Relaxed point defects in BeAl2O4 (Fd-3m)

Each is one defect in a periodic cell, named by the atoms that it adds and removes. Nearby atoms may have rearranged, and its site needn't be the most stable one. Unless it was free, the lattice is the bulk crystal's, which may come from another functional.

One interstitial Cl atom (Al32Be16ClO64, charge -1), loosely relaxed in r2SCAN+rVV10:
113
Lattice="7.6791 -7.6791 0 7.6791 0 7.6791 0 -7.6791 7.6791" pbc="T T T"
Al 7.732 -9.555 1.935
O 7.644 -7.674 1.931
O 5.677 -5.806 1.891
O 1.89 -1.947 1.875
O 3.765 -3.884 1.964
Be 6.649 -4.809 2.887
Be 2.866 -0.936 2.857
O 7.682 -9.5 3.811
O 5.781 -7.683 3.795
Al 7.677 -7.628 3.803
O 9.551 -7.603 3.827
O 7.716 -5.753 3.831
O 3.761 -5.726 3.805
O 1.914 -3.876 3.801
O 3.842 -1.954 3.84
Al 5.813 -9.547 3.932
Al 3.796 -3.846 3.856
O 5.677 -3.814 3.885
Al 5.738 -1.933 3.856
Be 8.59 -10.531 4.809
Be 4.769 -6.709 4.787
O 9.542 -9.528 5.716
Al 11.45 -9.526 5.671
O 7.688 -7.597 5.675
Al 9.557 -7.647 5.724
O 11.438 -7.602 5.679
O 1.845 -5.791 5.72
Al 7.677 -5.725 5.707
O 9.552 -5.749 5.681
O 3.833 -3.782 5.735
O 5.688 -1.95 5.719
O 7.623 -11.548 5.842
O 5.688 -9.554 5.801
O 3.759 -7.697 5.773
O 5.781 -5.717 5.76
O 7.646 -3.852 5.752
Al 5.719 -3.822 5.782
Al 5.741 -11.46 5.886
Be 6.686 -8.628 6.707
Be 2.821 -4.771 6.731
Be 10.544 -4.779 6.694
Be 6.677 -0.955 6.713
O 11.315 -9.279 7.359
O 9.378 -11.505 7.639
O 3.763 -9.562 7.639
Al 9.541 -9.559 7.636
O 1.932 -7.701 7.631
O 5.69 -7.722 7.633
O 9.542 -7.637 7.605
Al 11.449 -7.591 7.605
Al 5.814 -5.853 7.625
O 7.683 -5.734 7.579
O 5.911 -3.942 7.621
Al 7.733 -3.857 7.634
O 7.6 -13.412 7.659
O 5.743 -11.556 7.699
Al 7.609 -11.509 7.672
O 7.647 -9.624 7.702
Al 3.813 -7.667 7.657
O 13.367 -7.639 7.707
O 3.9 -5.794 7.717
O 11.521 -5.761 7.713
Al 13.417 -5.778 7.688
O 9.569 -3.796 7.705
O 7.711 -1.947 7.704
Be 8.63 -14.38 8.619
Be 8.592 -6.731 8.609
Be 4.734 -10.575 8.654
Cl 11.266 -10.874 8.921
Be 13.134 -10.935 9.016
O 5.887 -6.103 9.399
Al 5.742 -7.807 9.538
O 3.859 -7.672 9.544
O 11.511 -7.656 9.54
O 7.698 -3.78 9.538
O 9.689 -13.364 9.612
O 7.606 -11.496 9.574
Al 9.401 -11.544 9.621
O 5.745 -9.621 9.634
Al 7.613 -9.594 9.587
O 9.387 -9.565 9.579
O 7.625 -7.764 9.626
Al 13.397 -7.703 9.579
Al 4.007 -5.785 9.615
Al 11.475 -5.777 9.605
O 9.594 -5.722 9.633
Al 9.567 -3.843 9.602
O 13.588 -9.542 9.7
O 12.75 -12.004 10.085
Be 10.502 -8.654 10.526
Be 6.562 -4.801 10.557
O 9.693 -11.535 11.44
Al 9.643 -13.415 11.492
O 11.492 -13.418 11.494
Al 11.688 -11.54 11.545
O 7.601 -9.582 11.489
O 11.578 -9.642 11.546
O 5.765 -7.746 11.466
Al 7.635 -7.677 11.497
O 9.525 -7.643 11.548
Al 9.539 -5.758 11.515
O 7.661 -5.801 11.558
O 13.566 -11.321 11.862
Be 12.46 -14.391 12.467
Be 8.63 -10.541 12.457
Al 15.313 -13.419 13.434
O 11.537 -11.467 13.429
Al 11.491 -9.58 13.421
Al 9.555 -7.667 13.423
O 7.676 -7.642 13.399
O 13.443 -13.389 13.502
O 9.612 -9.554 13.457
Al 9.582 -9.587 15.344

One interstitial Cl atom (Al32Be16ClO64, charge +1), loosely relaxed in r2SCAN+rVV10:
113
Lattice="7.6791 -7.6791 0 7.6791 0 7.6791 0 -7.6791 7.6791" pbc="T T T"
Be 7.502 -6.937 0.74
O 5.709 -5.791 1.886
Al 3.823 -5.733 1.944
Al 1.923 -3.822 1.944
O 1.883 -1.93 1.863
O 7.438 -7.779 2.041
O 3.804 -3.859 1.966
Be 6.729 -4.77 2.906
Be 2.9 -0.935 2.875
O 7.658 -9.554 3.817
O 3.805 -5.711 3.818
O 1.96 -3.856 3.82
Al 5.781 -9.602 3.864
O 5.768 -7.708 3.864
Al 7.672 -7.664 3.872
O 9.572 -7.608 3.87
O 7.727 -5.781 3.89
Al 1.924 -5.732 3.855
Al 3.848 -3.824 3.853
O 5.732 -3.793 3.883
O 3.884 -1.938 3.881
Al 9.634 -5.705 3.955
Be 8.649 -10.545 4.81
Be 4.816 -6.711 4.822
O 5.754 -9.626 5.731
O 7.733 -7.634 5.735
O 1.884 -5.814 5.747
O 3.884 -3.795 5.738
O 5.739 -1.948 5.729
Al 5.782 -11.492 5.755
O 7.659 -11.539 5.802
Al 3.872 -9.605 5.751
O 9.648 -9.555 5.801
O 3.859 -7.717 5.763
Al 9.609 -7.679 5.764
O 11.506 -7.704 5.816
Al 7.68 -5.751 5.772
O 9.575 -5.784 5.767
O 5.812 -5.715 5.802
O 7.654 -3.866 5.805
Al 5.767 -3.838 5.767
Al 3.852 -1.913 5.763
Be 6.756 -8.633 6.723
Be 2.901 -4.802 6.742
Be 10.552 -4.79 6.721
Be 6.748 -1.02 6.656
O 2.072 -7.949 7.407
O 7.438 -13.315 7.578
O 5.769 -11.493 7.649
O 3.859 -9.592 7.639
Al 3.967 -7.718 7.637
O 9.641 -7.709 7.647
Al 9.648 -2.031 7.64
Al 7.673 -11.484 7.691
O 9.572 -11.485 7.748
O 7.733 -9.62 7.722
Al 9.61 -9.592 7.677
O 11.507 -9.541 7.652
Al 11.513 -7.674 7.683
O 5.793 -7.642 7.714
O 3.963 -5.787 7.725
O 11.514 -5.792 7.725
Al 5.804 -5.746 7.686
O 7.666 -5.715 7.652
O 5.814 -3.859 7.653
Al 7.681 -3.839 7.685
O 9.572 -3.835 7.722
O 7.733 -1.942 7.714
O 13.525 -7.591 7.766
Cl 9.48 -14.4 8.636
Be 4.815 -10.534 8.644
Be 8.653 -6.709 8.646
Be 12.497 -10.553 8.659
O 7.728 -11.465 9.575
O 5.812 -9.554 9.641
Al 7.68 -9.583 9.606
O 9.576 -9.588 9.572
Al 15.338 -9.619 9.613
Al 5.804 -7.67 9.61
O 7.667 -7.703 9.641
O 3.963 -7.63 9.567
O 11.514 -7.631 9.564
O 5.79 -5.776 9.58
O 9.634 -5.705 9.65
O 7.725 -3.795 9.571
O 11.531 -11.509 9.653
Al 9.635 -11.401 9.652
O 13.44 -9.583 9.654
Al 13.3 -7.716 9.714
Al 3.959 -5.702 9.653
O 9.724 -13.169 9.867
Be 10.552 -8.635 10.567
Be 6.747 -4.785 10.571
O 11.53 -13.382 11.525
O 9.665 -11.494 11.541
Al 11.548 -11.495 11.54
Al 5.767 -9.589 11.518
O 7.654 -9.551 11.49
O 5.814 -7.702 11.497
Al 7.681 -7.671 11.517
O 9.572 -7.633 11.52
O 13.432 -11.472 11.564
O 11.577 -9.619 11.556
O 7.725 -5.785 11.561
Be 12.498 -14.376 12.482
Be 8.66 -10.553 12.483
Al 9.649 -7.717 13.326
Al 15.339 -13.421 13.416
O 11.578 -11.479 13.416
O 9.668 -9.611 13.424
O 7.734 -7.641 13.413
O 13.442 -13.382 13.453
Al 13.301 -13.322 15.319

One interstitial Cl atom (Al32Be16ClO64, charge +3), loosely relaxed in r2SCAN+rVV10:
113
Lattice="7.6791 -7.6791 0 7.6791 0 7.6791 0 -7.6791 7.6791" pbc="T T T"
Be 0.595 -0.492 0.526
O 5.762 -5.807 1.868
Al 1.957 -3.884 1.944
O 1.892 -1.994 1.889
O 7.564 -7.952 1.976
Al 3.855 -5.762 1.951
O 3.834 -3.884 1.966
Be 6.702 -4.748 2.926
Be 2.899 -0.959 2.882
O 5.814 -7.716 3.808
O 9.557 -7.589 3.844
O 3.834 -5.727 3.823
O 1.972 -3.883 3.823
Al 3.855 -3.831 3.85
Al 5.759 -9.593 3.869
O 7.659 -9.596 3.868
Al 7.679 -7.706 3.894
Al 1.96 -5.767 3.858
O 7.747 -5.783 3.858
O 5.742 -3.786 3.883
O 3.881 -1.94 3.871
Al 9.628 -5.692 3.974
Be 8.682 -10.553 4.824
Be 4.812 -6.704 4.817
Al 3.881 -9.59 5.749
O 5.748 -9.62 5.731
O 7.725 -7.623 5.728
O 3.889 -3.788 5.733
O 5.718 -1.929 5.711
Al 5.775 -11.493 5.759
O 7.667 -11.524 5.809
Al 11.512 -9.589 5.751
O 9.645 -9.535 5.793
O 3.82 -7.715 5.806
Al 9.606 -7.665 5.764
O 11.5 -7.684 5.786
O 1.889 -5.804 5.76
O 9.574 -5.779 5.764
O 5.805 -5.713 5.791
Al 7.675 -5.75 5.774
O 7.658 -3.855 5.807
Al 5.772 -3.826 5.767
Be 6.54 -0.844 6.54
Be 6.718 -8.582 6.723
Be 2.911 -4.772 6.716
Be 10.57 -4.817 6.731
O 7.668 -13.211 7.612
Al 7.66 -11.299 7.649
O 3.884 -9.592 7.649
O 11.507 -9.53 7.64
O 1.994 -7.907 7.587
O 9.651 -7.678 7.638
O 7.651 -5.726 7.642
O 5.822 -3.855 7.648
O 5.812 -11.514 7.654
O 9.558 -11.416 7.749
O 7.728 -9.518 7.721
Al 9.624 -9.534 7.676
Al 3.862 -7.685 7.684
Al 11.511 -7.661 7.676
O 5.728 -7.623 7.718
O 13.453 -7.6 7.706
O 3.869 -5.782 7.726
Al 5.775 -5.754 7.666
O 11.538 -5.786 7.725
Al 13.33 -5.681 7.68
Al 7.698 -3.864 7.679
O 9.583 -3.876 7.728
O 7.794 -1.921 7.782
Be 12.504 -10.547 8.632
Be 8.651 -6.701 8.646
Be 4.834 -10.54 8.662
Cl 8.379 -13.793 8.971
O 9.721 -13.203 9.621
O 11.504 -11.523 9.641
O 7.752 -11.41 9.557
Al 9.666 -11.294 9.648
O 5.808 -9.537 9.639
Al 7.689 -9.523 9.616
O 9.583 -9.516 9.575
Al 5.769 -7.664 9.596
O 7.647 -7.674 9.649
Al 13.383 -7.736 9.623
O 3.863 -7.603 9.563
O 11.566 -7.638 9.564
O 5.767 -5.779 9.566
Al 3.965 -5.712 9.593
O 7.739 -3.887 9.571
O 13.467 -9.619 9.652
O 9.663 -5.742 9.657
Al 7.657 -2.127 9.747
Be 10.576 -8.595 10.577
Be 6.733 -4.824 10.566
O 11.472 -13.381 11.459
O 9.655 -11.518 11.495
Al 11.55 -11.495 11.532
Al 5.761 -9.583 11.505
O 7.651 -9.531 11.5
O 5.799 -7.684 11.497
Al 7.691 -7.661 11.515
O 7.736 -5.789 11.545
O 13.427 -11.489 11.565
O 11.573 -9.619 11.559
O 9.572 -7.639 11.573
Be 12.476 -14.42 12.461
Be 8.652 -10.534 12.498
Al 7.711 -5.701 13.345
O 11.582 -11.49 13.408
Al 9.63 -7.717 13.415
O 13.527 -13.377 13.516
O 9.667 -9.611 13.463
O 7.71 -7.61 13.462
Al 9.768 -9.781 15.329

One interstitial Cl atom (Al32Be16ClO64, atomic moments summing to 0.8 μB), loosely relaxed in r2SCAN+rVV10:
113
Lattice="7.6791 -7.6791 0 7.6791 0 7.6791 0 -7.6791 7.6791" pbc="T T T"
Be 7.484 -6.912 0.764
O 5.7 -5.793 1.884
Al 3.815 -5.732 1.944
Al 1.921 -3.819 1.942
O 1.882 -1.938 1.86
O 3.802 -3.863 1.966
O 7.386 -7.806 2.064
Be 2.88 -0.909 2.849
Be 6.743 -4.775 2.902
O 7.666 -9.558 3.82
O 3.802 -5.71 3.813
O 1.956 -3.858 3.818
Al 5.791 -9.601 3.863
O 5.764 -7.705 3.868
Al 7.673 -7.659 3.86
O 9.57 -7.602 3.878
O 7.736 -5.774 3.888
Al 1.921 -5.734 3.858
Al 3.844 -3.825 3.852
O 5.73 -3.794 3.883
O 3.882 -1.94 3.881
Be 8.643 -10.546 4.81
Be 4.822 -6.72 4.819
O 5.769 -9.628 5.727
O 3.903 -7.719 5.723
O 7.729 -7.632 5.731
O 1.884 -5.817 5.738
O 3.883 -3.795 5.735
O 5.734 -1.95 5.727
Al 5.79 -11.492 5.755
O 7.666 -11.537 5.799
Al 3.881 -9.604 5.752
O 9.643 -9.555 5.801
Al 11.525 -9.592 5.763
Al 9.606 -7.679 5.761
O 11.5 -7.705 5.816
O 9.575 -5.782 5.771
O 5.811 -5.713 5.803
Al 7.679 -5.749 5.771
O 7.648 -3.869 5.806
Al 5.765 -3.839 5.767
Be 6.749 -8.634 6.721
Be 10.553 -4.784 6.717
Be 6.756 -1.014 6.663
Be 2.881 -4.827 6.768
O 2.224 -8.036 7.32
O 7.384 -13.29 7.549
O 3.903 -9.632 7.638
Al 3.948 -7.718 7.638
O 9.634 -7.71 7.646
O 5.813 -3.862 7.65
O 5.766 -11.489 7.651
Al 7.675 -11.494 7.698
O 7.728 -9.624 7.724
Al 9.606 -9.596 7.677
O 11.5 -9.54 7.65
Al 11.508 -7.677 7.679
O 5.785 -7.641 7.714
O 3.937 -5.792 7.73
O 11.504 -5.791 7.725
Al 5.785 -5.748 7.687
O 7.658 -5.717 7.654
Al 7.679 -3.838 7.683
O 9.571 -3.837 7.719
O 7.738 -1.945 7.708
O 9.572 -11.478 7.754
O 13.487 -7.597 7.759
Cl 9.271 -14.404 8.632
Be 4.823 -10.537 8.635
Be 8.644 -6.71 8.647
Be 12.503 -10.551 8.665
O 7.736 -11.468 9.582
O 5.812 -9.553 9.643
Al 7.68 -9.585 9.606
O 9.575 -9.585 9.575
Al 15.339 -9.61 9.606
Al 5.785 -7.669 9.607
O 7.657 -7.703 9.64
O 3.936 -7.625 9.563
O 11.506 -7.631 9.566
O 5.782 -5.776 9.58
O 7.722 -3.793 9.568
Al 11.618 -13.378 9.656
O 11.579 -11.466 9.657
Al 9.659 -11.397 9.672
O 13.436 -9.59 9.65
Al 13.286 -7.725 9.716
O 9.626 -5.705 9.651
O 9.888 -13.075 9.96
Be 10.554 -8.639 10.572
Be 6.741 -4.784 10.572
Al 11.559 -11.493 11.541
Al 5.764 -9.589 11.518
O 7.647 -9.55 11.486
O 5.814 -7.706 11.494
Al 7.68 -7.672 11.519
O 9.573 -7.636 11.519
Al 9.659 -13.363 11.638
O 11.579 -13.378 11.569
O 9.674 -11.453 11.582
O 13.448 -11.468 11.567
O 11.591 -9.614 11.554
O 7.722 -5.788 11.562
Be 12.504 -14.368 12.484
Be 8.672 -10.551 12.484
Al 9.668 -7.732 13.324
O 13.439 -13.385 13.446
Al 15.341 -13.43 13.425
O 11.591 -11.481 13.42
O 9.673 -9.647 13.388
O 7.738 -7.649 13.412
Al 13.285 -13.319 15.31
Al 9.668 -9.711 15.303

One interstitial Cl atom (Al32Be16ClO64, charge +2, atomic moments summing to 0.9 μB), loosely relaxed in r2SCAN+rVV10:
113
Lattice="7.6791 -7.6791 0 7.6791 0 7.6791 0 -7.6791 7.6791" pbc="T T T"
Be 7.267 -7.029 0.647
O 5.701 -5.803 1.874
Al 3.81 -5.734 1.943
Al 1.923 -3.825 1.944
O 1.883 -1.925 1.868
O 7.452 -7.765 1.999
O 3.806 -3.859 1.961
Be 6.737 -4.775 2.903
Be 2.893 -0.956 2.897
O 7.662 -9.547 3.811
O 3.806 -5.715 3.818
O 1.961 -3.857 3.82
Al 3.849 -3.828 3.848
Al 5.789 -9.601 3.87
O 5.777 -7.704 3.868
Al 7.679 -7.661 3.863
O 9.575 -7.609 3.866
O 7.742 -5.782 3.88
Al 1.923 -5.732 3.851
O 5.734 -3.799 3.878
O 3.885 -1.942 3.882
Al 9.65 -5.715 3.961
Be 8.657 -10.546 4.811
Be 4.814 -6.699 4.824
O 5.757 -9.622 5.734
O 7.735 -7.635 5.727
O 3.885 -3.794 5.734
O 5.736 -1.955 5.722
Al 5.789 -11.486 5.755
O 7.661 -11.546 5.81
Al 3.874 -9.603 5.753
O 9.648 -9.556 5.799
Al 11.529 -9.59 5.766
O 3.859 -7.711 5.776
Al 9.608 -7.682 5.769
O 11.508 -7.702 5.816
O 1.885 -5.808 5.751
Al 7.686 -5.754 5.772
O 9.58 -5.784 5.764
O 5.809 -5.716 5.807
O 7.658 -3.866 5.801
Al 5.768 -3.841 5.761
Be 6.759 -1.055 6.623
Be 6.772 -8.637 6.719
Be 2.894 -4.779 6.72
Be 10.544 -4.788 6.724
O 2.082 -7.889 7.467
O 7.451 -13.356 7.59
O 3.859 -9.579 7.645
Al 4.006 -7.725 7.63
O 9.634 -7.71 7.646
O 7.669 -5.713 7.649
O 5.78 -11.49 7.652
Al 7.681 -11.492 7.696
O 9.577 -11.49 7.747
O 7.734 -9.628 7.72
Al 9.608 -9.588 7.674
O 11.507 -9.54 7.654
Al 11.493 -7.673 7.683
O 5.805 -7.636 7.72
O 3.923 -5.8 7.744
O 11.504 -5.792 7.724
Al 5.813 -5.745 7.686
O 5.811 -3.863 7.652
Al 7.687 -3.841 7.684
O 9.575 -3.822 7.722
Al 9.656 -2.018 7.657
O 7.738 -1.936 7.709
O 13.51 -7.6 7.757
Be 12.499 -10.547 8.649
Be 8.652 -6.709 8.647
Cl 9.437 -14.371 8.663
Be 4.815 -10.531 8.656
O 7.742 -11.476 9.575
Al 9.65 -11.395 9.641
Al 7.686 -9.585 9.602
O 9.581 -9.591 9.572
Al 15.338 -9.622 9.612
O 5.81 -9.549 9.641
Al 5.812 -7.67 9.61
O 7.669 -7.708 9.644
O 3.922 -7.611 9.555
O 11.505 -7.631 9.564
O 5.809 -5.778 9.577
O 7.725 -3.789 9.569
O 11.54 -11.51 9.656
O 13.444 -9.573 9.656
Al 13.275 -7.719 9.743
Al 4.014 -5.684 9.671
O 9.628 -5.705 9.651
O 9.763 -13.201 9.835
Be 10.544 -8.632 10.568
Be 6.765 -4.779 10.576
O 11.54 -13.379 11.525
O 9.671 -11.511 11.523
Al 11.556 -11.487 11.548
Al 5.768 -9.595 11.516
O 7.658 -9.554 11.49
O 5.812 -7.704 11.493
Al 7.688 -7.671 11.515
O 9.576 -7.634 11.533
O 13.439 -11.469 11.567
O 11.577 -9.615 11.562
O 7.725 -5.786 11.565
Be 12.5 -14.385 12.488
Be 8.655 -10.552 12.483
Al 9.656 -7.698 13.338
Al 15.34 -13.424 13.412
O 11.577 -11.473 13.421
O 7.738 -7.647 13.421
O 13.446 -13.379 13.463
O 9.667 -9.583 13.451
Al 13.274 -13.293 15.316
